Relaxed structures: AgGaSTe

In AgGaSTe, one Ga atom in 8 was replaced by Zn, Ge or In. All runs used one cell of 32 atoms, in which the atoms and the lattice relaxed.

AgGaSTe (Cc), relaxed in r2SCANh:
{"group": "Cc", "cell": {"a": 8.566, "b": 8.592, "c": 6.89, "beta": 125.82}, "sites": [["Ag", "4a", 0, 0.1491, 0.0035], ["Ga", "4a", 0.0378, 0.3898, 0.5032], ["S", "4a", 0.1357, 0.3971, 0.2545], ["Te", "4a", 0.1631, 0.1337, 0.7514]]}

Zn substituting for Ga in AgGaSTe (Cc), 1 in 8, relaxed in r2SCAN:
32
Lattice="0.0002 8.574 0.004 -8.3206 -4.2845 5.5951 8.7866 -4.2841 5.6105" pbc="T T T"
Ag -0.021 1.248 0.019
S 0.144 3.385 1.416
Te 0.392 7.437 1.417
Ag -1.996 -1.273 2.771
Zn 2.618 -0.888 2.823
Ga -1.702 3.338 2.809
Ag 2.234 3.027 2.876
Te -5.92 -3.157 4.215
Te 2.627 -3.133 4.189
S -6.179 0.898 4.236
Te -1.636 1.129 4.207
S -1.855 5.19 4.203
S 2.394 0.927 4.267
Ga -3.692 -3.372 5.613
Ga 4.781 -3.366 5.612
Ag 0.255 -3.031 5.619
Ga -8.036 0.968 5.629
Ga 0.578 0.966 5.629
Ag -4.052 1.282 5.599
Ag 4.47 1.305 5.651
S -3.877 -5.184 6.978
Te -3.692 -1.14 6.997
Te 4.88 -1.145 7.006
S 0.364 -0.889 7.024
S 4.647 -5.171 7.072
Te 0.57 3.156 7.065
Ag -1.858 -5.573 8.43
Ga 2.788 -5.224 8.445
Ag 2.47 -1.278 8.416
Ga -1.487 -0.941 8.412
Te -1.455 -3.151 9.811
S -1.664 0.883 9.838

Zn substituting for Ga in AgGaSTe (Cc), 1 in 8, relaxed in PBEsol:
32
Lattice="0.0055 8.4222 0.0024 -8.2071 -4.2149 5.6327 8.6383 -4.2038 5.614" pbc="T T T"
S 0.168 3.29 1.422
Te 0.365 7.333 1.434
Ag -1.983 -1.263 2.791
Zn 2.576 -0.86 2.819
Ga -1.675 3.279 2.825
Ag 2.185 2.97 2.872
Te 2.545 -3.083 4.189
Te -1.644 1.079 4.227
S -1.81 5.13 4.229
Te -5.872 -3.126 4.25
S -6.063 0.913 4.261
S 2.383 0.938 4.271
Ga -3.648 -3.321 5.647
Ga 4.695 -3.302 5.617
Ag 0.235 -2.977 5.635
Ag 8.61 -2.969 5.631
Ga 0.567 0.939 5.642
Ag -3.999 1.246 5.623
Ga -7.914 0.947 5.667
Ag 4.4 1.287 5.663
S -3.82 -5.137 7.018
Te -3.683 -1.102 7.042
Te 4.76 -1.095 7.028
S 0.373 -0.915 7.046
S 4.583 -5.108 7.082
Te 0.522 3.118 7.083
Ag 2.412 -1.253 8.447
Ga -1.474 -0.926 8.446
Ag -1.846 -5.48 8.46
Ga 2.729 -5.128 8.464
Te -1.477 -3.125 9.854
S -1.632 0.902 9.876

Zn substituting for Ga in AgGaSTe (Cc), 1 in 8, relaxed in HSE06:
32
Lattice="-0.0005 8.5953 0.0058 -8.348 -4.2933 5.6058 8.825 -4.2943 5.6342" pbc="T T T"
S 0.134 3.393 1.415
Te 0.393 7.451 1.422
Ag -2.001 -1.254 2.781
Zn 2.627 -0.885 2.843
Ga -1.708 3.348 2.815
Ag 2.256 3.047 2.879
Te -5.931 -3.153 4.228
Te 2.644 -3.146 4.216
S -6.213 0.907 4.242
Te -1.627 1.143 4.222
S -1.869 5.202 4.208
S 2.399 0.943 4.29
Ga -3.7 -3.386 5.629
Ga 4.802 -3.381 5.634
Ag 0.258 -3.053 5.639
Ag 8.806 -3.059 5.645
Ga -8.069 0.969 5.643
Ag -4.058 1.263 5.607
Ga 0.583 0.969 5.652
Ag 4.497 1.286 5.676
S -3.89 -5.205 6.984
Te -3.688 -1.154 7.014
Te 4.914 -1.162 7.034
S 0.361 -0.887 7.045
S 4.66 -5.185 7.099
Te 0.585 3.161 7.097
Ag 2.494 -1.257 8.441
Ga -1.489 -0.938 8.439
Ag -1.859 -5.559 8.45
Ga 2.804 -5.228 8.479
Te -1.444 -3.146 9.844
S -1.676 0.888 9.86

Ge substituting for Ga in AgGaSTe (Cc), 1 in 8, relaxed in r2SCAN:
32
Lattice="-0.021 8.6065 0.0217 -8.3298 -4.2682 5.6698 8.775 -4.3102 5.6226" pbc="T T T"
Ag 0.002 1.257 0.01
S 0.103 3.392 1.418
Te 0.358 7.433 1.416
Ag -2.007 -1.262 2.834
Ag 2.195 2.958 2.816
Ga -1.732 3.365 2.84
Ge 2.649 -0.909 2.863
Te -5.921 -3.143 4.244
Te -1.656 1.159 4.238
S -1.854 5.217 4.241
Te 2.594 5.351 4.237
S -6.2 0.919 4.289
S 6.617 5.179 4.273
S 2.333 1.009 4.396
Ga -3.68 -3.351 5.609
Ag -4.06 1.245 5.644
Ga 4.798 -3.377 5.667
Ag 0.267 -2.937 5.676
Ga -8.051 0.962 5.682
Ag 4.467 1.32 5.733
Ga 0.481 1.05 5.753
S -3.814 -5.218 6.958
Te 0.543 -5.354 7.13
S 4.63 -5.174 7.124
Te -3.718 -1.167 7.063
Te 4.834 -1.153 7.052
S 0.31 -0.83 7.118
Ag -1.851 -5.555 8.541
Ga 2.768 -5.228 8.503
Ag 2.433 -1.275 8.489
Ga -1.54 -0.92 8.512
Te -1.498 -3.12 9.924

Ge substituting for Ga in AgGaSTe (Cc), 1 in 8, relaxed in PBEsol:
32
Lattice="-0.0153 8.4591 0.0208 -8.212 -4.201 5.6988 8.6295 -4.2315 5.628" pbc="T T T"
Ag -0.002 1.24 0.007
S 0.126 3.297 1.422
Te 0.327 7.333 1.423
Ag -1.98 -1.248 2.849
Ag 2.156 2.911 2.816
Ge 2.607 -0.89 2.873
Ga -1.703 3.308 2.854
Te -5.867 -3.12 4.271
S -6.084 0.935 4.306
Te -1.666 1.111 4.26
S -1.803 5.16 4.263
Te 2.524 5.236 4.255
S 2.316 1.023 4.393
Ga -3.632 -3.296 5.638
Ga 4.724 -3.318 5.678
Ag 0.244 -2.89 5.688
Ga -7.93 0.938 5.711
Ag -4.014 1.231 5.669
Ag 4.386 1.301 5.735
Ga 0.473 1.027 5.767
S -3.747 -5.162 6.995
Te 0.5 -5.238 7.15
S 4.579 -5.122 7.134
Te -3.701 -1.119 7.093
Te 4.719 -1.104 7.072
S 0.324 -0.857 7.133
Ga 2.722 -5.136 8.523
Ag 2.379 -1.254 8.51
Ga -1.522 -0.905 8.539
Ag -1.838 -5.465 8.561
Te -1.52 -3.097 9.957
S -1.67 0.93 9.971

In substituting for Ga in AgGaSTe (Cc), 1 in 8, relaxed in r2SCAN:
32
Lattice="-0.0015 8.6134 0.0067 -8.3495 -4.3007 5.6546 8.8136 -4.3038 5.6622" pbc="T T T"
Te 0.265 7.484 1.309
S 0.136 3.424 1.42
In 2.569 -0.949 2.846
Ag 2.233 3.001 2.823
Ga -1.7 3.358 2.843
Ag -2.028 -1.293 2.857
Te -5.923 -3.157 4.24
Te -1.61 1.146 4.234
Te 2.624 -3.275 4.34
S -6.205 0.902 4.264
S -1.843 5.207 4.251
S 2.41 1.006 4.403
Ga -3.693 -3.353 5.626
Ga -8.075 0.946 5.635
Ag -4.049 1.234 5.601
Ga 4.842 -3.374 5.718
Ag 0.211 -2.999 5.739
Ga 0.536 1.004 5.738
Ag 4.556 1.313 5.769
S -3.81 -5.224 6.962
Te 0.58 -5.425 7.149
Te -3.703 -1.159 7.06
Te 4.898 -1.153 7.103
S 0.345 -0.862 7.124
S 4.668 -5.18 7.162
Ag -1.838 -5.613 8.531
Ga 2.8 -5.244 8.526
Ag 2.468 -1.275 8.507
Ga -1.517 -0.945 8.508
Te -1.471 -3.168 9.89
S -1.694 0.885 9.936
Ag 0.451 -7.256 11.267

In substituting for Ga in AgGaSTe (Cc), 1 in 8, relaxed in PBEsol:
32
Lattice="-0.0002 8.4691 0.0073 -8.2302 -4.2296 5.6866 8.6641 -4.2299 5.6614" pbc="T T T"
Te 0.234 7.385 1.315
S 0.156 3.33 1.427
In 2.531 -0.93 2.85
Ag 2.188 2.948 2.83
Ag -1.999 -1.284 2.865
Ga -1.677 3.303 2.858
Te -1.622 1.094 4.248
Te 2.543 -3.243 4.35
Te -5.873 -3.13 4.266
S -6.085 0.921 4.286
S -1.799 5.151 4.274
S 2.39 1.023 4.405
Ag -3.996 1.21 5.626
Ga -3.648 -3.3 5.655
Ga 4.761 -3.312 5.724
Ag 0.192 -2.942 5.749
Ga -7.948 0.924 5.669
Ga 0.521 0.982 5.751
Ag 4.47 1.302 5.77
S -3.741 -5.178 6.989
Te -3.691 -1.116 7.096
Te 4.775 -1.099 7.116
S 0.354 -0.884 7.143
Te 0.531 -5.307 7.162
S 4.61 -5.123 7.169
Ga 2.747 -5.152 8.542
Ag 2.411 -1.256 8.528
Ga -1.503 -0.926 8.537
Ag -1.826 -5.514 8.551
Te -1.494 -3.139 9.928
S -1.659 0.912 9.964
Ag 0.415 -7.13 11.301

In substituting for Ga in AgGaSTe (Cc), 1 in 8, relaxed in HSE06:
32
Lattice="-0.0006 8.6343 0.0077 -8.3794 -4.3114 5.6608 8.8517 -4.3126 5.6794" pbc="T T T"
Te 0.278 7.482 1.325
S 0.129 3.429 1.42
Ag 2.255 3.045 2.838
Ga -1.706 3.372 2.847
Ag -2.033 -1.265 2.864
In 2.577 -0.949 2.853
Te -5.938 -3.151 4.252
S -6.235 0.903 4.264
Te -1.611 1.167 4.25
S -1.863 5.222 4.253
Te 2.645 -3.26 4.358
S 2.406 1.005 4.398
Ga -3.709 -3.367 5.638
Ga -8.103 0.94 5.641
Ag -4.061 1.218 5.618
Ga 4.866 -3.387 5.731
Ag 0.214 -3.032 5.749
Ga 0.539 1.001 5.747
Ag 4.57 1.289 5.772
S -3.837 -5.235 6.979
Te -3.701 -1.175 7.078
Te 4.932 -1.169 7.124
S 0.343 -0.865 7.134
S 4.682 -5.199 7.168
Te 0.598 3.182 7.172
Ag -1.83 -5.595 8.541
Ga 2.818 -5.253 8.543
Ag 2.492 -1.249 8.529
Ga -1.515 -0.942 8.524
Te -1.461 -3.159 9.917
S -1.702 0.891 9.949
Ag 0.462 -7.308 11.3

In substituting for Ga in AgGaSTe (Cc), 1 in 8, relaxed in r2SCANh:
32
Lattice="-0.0011 8.6117 0.007 -8.3499 -4.3001 5.6326 8.8194 -4.3023 5.6486" pbc="T T T"
Te 0.273 7.473 1.309
S 0.131 3.428 1.414
In 2.57 -0.949 2.837
Ag 2.239 3.011 2.816
Ga -1.7 3.359 2.832
Ag -2.028 -1.279 2.85
Te -5.916 -3.149 4.226
S -6.211 0.896 4.246
Te -1.603 1.157 4.224
S -1.848 5.202 4.233
Te 2.634 -3.264 4.329
S 6.654 5.18 4.27
S 2.405 0.999 4.386
Ga -3.692 -3.353 5.605
Ga -8.076 0.944 5.612
Ag -4.05 1.229 5.584
Ga 4.845 -3.376 5.702
Ag 0.213 -3.007 5.722
Ga 0.538 1.003 5.719
Ag 4.557 1.303 5.752
S -3.815 -5.217 6.939
Te -3.692 -1.166 7.036
Te 0.591 -5.432 7.128
S 4.667 -5.177 7.139
Te 4.912 -1.162 7.084
S 0.343 -0.857 7.101
Ag -1.833 -5.603 8.504
Ga 2.805 -5.243 8.5
Ag 2.475 -1.265 8.483
Ga -1.513 -0.945 8.479
Te -1.46 -3.159 9.86
Ag 0.456 -7.265 11.234
